Relaxed structures: Fm-3m Li2Te(111) on Fd-3m Ge(110)

5 cells of Li2Te(111) on 4 of Ge(110), with [1-21] along [1-10]; the film is strained by +0.8% and −1.3% in the plane and +0.2% along its normal. The learned potential PET-MAD placed the film on the substrate, for up to three pairs of terminations. DFT then relaxed up to 6 Å on each side of the interface, with the rest of the substrate held and the rest of the film rigid, and the same atoms of each slab alone.

The interface (88 Ge, 8 H, 50 Li and 25 Te atoms), relaxed in r2SCAN+rVV10:
171
Lattice="-8.0016 0 0 -4.0008 -11.316 0 0 0 53.76" pbc="T T F"
H -7.991 -9.374 6.784
H -3.99 -9.374 6.784
H -10.001 -6.181 6.78
H -6 -6.181 6.78
H -7.991 -3.716 6.784
H -3.99 -3.716 6.784
H -6 -0.522 6.78
H -1.999 -0.522 6.78
Ge -7.998 -8.464 8.026
Ge -3.997 -8.464 8.026
Ge -9.998 -7.087 8.026
Ge -5.997 -7.087 8.026
Ge -7.998 -2.807 8.026
Ge -3.997 -2.807 8.026
Ge -5.997 -1.429 8.026
Ge -1.997 -1.429 8.026
Ge -9.998 -11.315 9.998
Ge -5.998 -11.315 9.998
Ge -7.998 -9.898 9.997
Ge -3.997 -9.898 9.997
Ge -9.998 -5.657 9.998
Ge -5.998 -5.657 9.998
Ge -7.998 -4.24 9.997
Ge -3.997 -4.24 9.997
Ge -8 -8.487 12
Ge -3.999 -8.487 12
Ge -9.999 -7.07 11.999
Ge -5.999 -7.07 11.999
Ge -8 -2.829 12
Ge -3.999 -2.829 12
Ge -5.999 -1.412 11.999
Ge -1.998 -1.412 11.999
Ge -8.002 -9.902 14
Ge -4.001 -9.902 14
Ge -6.001 -5.658 14
Ge -2 -5.658 14
Ge -8.002 -4.244 14
Ge -4.001 -4.244 14
Ge -6.001 0 14
Ge -2 0 14
Ge -8.002 -8.487 16.001
Ge -4.001 -8.487 16.001
Ge -10.002 -7.073 16.001
Ge -6.001 -7.073 16.001
Ge -8.002 -2.829 16.001
Ge -4.001 -2.829 16.001
Ge -6.001 -1.414 16.001
Ge -2 -1.414 16.001
Ge -8.002 -9.902 18.001
Ge -4.001 -9.902 18.001
Ge -6.001 -5.658 18.001
Ge -2 -5.658 18.001
Ge -8.002 -4.244 18.001
Ge -4.001 -4.244 18.001
Ge -6.001 0 18.001
Ge -2 0 18.001
Ge -8.002 -8.487 20.002
Ge -4.001 -8.487 20.002
Ge -10.002 -7.073 20.002
Ge -6.001 -7.073 20.002
Ge -8.002 -2.829 20.002
Ge -4.001 -2.829 20.002
Ge -6.001 -1.414 20.002
Ge -2 -1.414 20.002
Ge -8.002 -9.902 22.002
Ge -4.001 -9.902 22.002
Ge -6.001 -5.658 22.002
Ge -2 -5.658 22.002
Ge -8.002 -4.244 22.002
Ge -4.001 -4.244 22.002
Ge -6.001 0 22.002
Ge -2 0 22.002
Ge -8.002 -8.519 24.046
Ge -4.001 -8.476 23.985
Ge -9.99 -7.081 23.994
Ge -6.013 -7.087 23.989
Ge -7.99 -2.82 24.006
Ge -4.008 -2.797 23.991
Ge -6.003 -1.374 24.02
Ge -1.996 -1.398 24.016
Ge -9.998 -11.302 26.044
Ge -4.007 -9.883 26.023
Ge -10.006 -5.678 25.982
Ge -5.966 -5.735 26.011
Ge -7.979 -4.3 26.001
Ge -4.004 -4.286 25.966
Ge -1.995 -0.001 26.03
Ge -7.989 -9.874 26.134
Ge -4.051 -8.056 27.621
Ge -8.056 -2.464 27.57
Ge -4.029 -2.511 27.61
Ge -8.025 -8.21 28.002
Ge -10.06 -6.786 28.179
Ge -6.042 -1.242 28.204
Ge -2.051 -1.177 28.227
Ge -6.011 -6.739 28.315
Li -5.481 -4.737 30.3
Li -5.564 -0.077 30.442
Li -5.304 -9.024 30.475
Li -1.434 -2.196 30.63
Te -8.101 -9.037 30.746
Li -9.581 -6.579 30.667
Te -4.134 -2.346 31.328
Te -8.094 -4.455 31.358
Te -4.098 -11.262 31.486
Te -4.114 -6.802 31.605
Li -2.778 -0.015 32.168
Li -10.773 -9.044 32.316
Li -6.777 -6.746 32.254
Li -6.749 -2.256 32.329
Li -2.777 -4.501 32.371
Li -4.129 -2.276 34.148
Li -4.108 -11.294 34.201
Li -8.116 -4.475 34.151
Li -4.11 -6.766 34.283
Li -8.111 -9.028 34.373
Te -6.792 -11.289 35.07
Te -10.739 -9.037 35.146
Te -6.797 -6.776 35.114
Te -2.762 -4.494 35.173
Te -6.766 -2.243 35.156
Li -9.427 -11.294 36.069
Li -5.426 -9.031 36.069
Li -9.427 -6.768 36.069
Li -5.426 -4.505 36.069
Li -1.425 -2.242 36.069
Li -6.769 -11.294 37.942
Li -10.77 -9.031 37.942
Li -6.769 -6.768 37.942
Li -2.768 -4.505 37.942
Li -6.769 -2.241 37.942
Te -9.431 -11.295 38.882
Te -5.43 -9.031 38.882
Te -9.431 -6.768 38.882
Te -5.43 -4.505 38.882
Te -1.429 -2.242 38.882
Li -4.093 -11.294 39.821
Li -8.094 -9.031 39.821
Li -4.093 -6.768 39.821
Li -8.094 -4.505 39.821
Li -4.093 -2.242 39.821
Li -9.436 -11.294 41.694
Li -5.435 -9.031 41.694
Li -9.436 -6.768 41.694
Li -5.435 -4.505 41.694
Li -1.434 -2.241 41.694
Te -4.097 -11.295 42.634
Te -8.097 -9.031 42.634
Te -4.097 -6.768 42.634
Te -8.097 -4.505 42.634
Te -4.097 -2.242 42.634
Li -6.755 -11.296 43.574
Li -10.756 -9.033 43.574
Li -6.755 -6.769 43.574
Li -2.755 -4.506 43.574
Li -6.755 -2.243 43.574
Li -4.089 -11.292 45.417
Li -8.09 -9.029 45.417
Li -4.089 -6.766 45.417
Li -8.09 -4.502 45.417
Li -4.089 -2.239 45.417
Te -6.753 -11.297 46.387
Te -10.754 -9.034 46.387
Te -6.753 -6.77 46.387
Te -2.752 -4.507 46.387
Te -6.753 -2.244 46.387
Li -9.408 -11.295 47.058
Li -5.407 -9.032 47.058
Li -9.408 -6.769 47.058
Li -5.407 -4.506 47.058
Li -1.406 -2.243 47.058

The strained slab of Fm-3m Li2Te(111) alone (50 Li and 25 Te atoms), relaxed in r2SCAN+rVV10:
75
Lattice="-8.0016 0 0 -4.0008 -11.316 0 0 0 30.24" pbc="T T F"
Li -9.449 -11.29 6.962
Li -5.445 -9.026 6.961
Li -9.446 -6.764 6.964
Li -5.449 -4.502 6.962
Li -1.445 -2.239 6.962
Te -4.101 -11.292 7.629
Te -8.101 -9.03 7.632
Te -4.1 -6.765 7.631
Te -8.102 -4.502 7.635
Te -4.101 -2.24 7.628
Li -6.761 -11.295 8.602
Li -10.762 -9.032 8.602
Li -6.763 -6.77 8.605
Li -2.766 -4.504 8.602
Li -6.758 -2.245 8.6
Li -4.11 -11.291 10.437
Li -8.112 -9.031 10.436
Li -4.11 -6.765 10.436
Li -8.113 -4.501 10.432
Li -4.112 -2.239 10.436
Te -6.764 -11.294 11.387
Te -10.766 -9.03 11.387
Te -6.767 -6.767 11.388
Te -2.765 -4.504 11.387
Te -6.765 -2.241 11.386
Li -9.421 -11.295 12.291
Li -5.42 -9.031 12.291
Li -9.421 -6.768 12.291
Li -5.42 -4.505 12.291
Li -1.419 -2.242 12.291
Li -6.762 -11.294 14.163
Li -10.763 -9.031 14.163
Li -6.762 -6.768 14.163
Li -2.761 -4.505 14.163
Li -6.762 -2.241 14.163
Te -9.425 -11.295 15.103
Te -5.424 -9.032 15.103
Te -9.425 -6.768 15.103
Te -5.424 -4.505 15.103
Te -1.423 -2.242 15.103
Li -4.086 -11.295 16.043
Li -8.087 -9.031 16.043
Li -4.086 -6.768 16.043
Li -8.087 -4.505 16.043
Li -4.086 -2.242 16.043
Li -9.43 -11.294 17.915
Li -5.429 -9.031 17.915
Li -9.43 -6.768 17.915
Li -5.429 -4.505 17.915
Li -1.428 -2.241 17.915
Te -4.09 -11.295 18.855
Te -8.091 -9.032 18.855
Te -4.09 -6.768 18.855
Te -8.091 -4.505 18.855
Te -4.09 -2.242 18.855
Li -6.749 -11.296 19.795
Li -10.75 -9.033 19.795
Li -6.749 -6.77 19.795
Li -2.748 -4.506 19.795
Li -6.749 -2.243 19.795
Li -4.083 -11.292 21.639
Li -8.083 -9.029 21.639
Li -4.083 -6.766 21.639
Li -8.083 -4.503 21.639
Li -4.083 -2.239 21.639
Te -6.747 -11.297 22.609
Te -10.747 -9.034 22.609
Te -6.747 -6.771 22.609
Te -2.746 -4.507 22.609
Te -6.747 -2.244 22.609
Li -9.402 -11.296 23.28
Li -5.401 -9.032 23.28
Li -9.402 -6.769 23.28
Li -5.401 -4.506 23.28
Li -1.4 -2.243 23.28
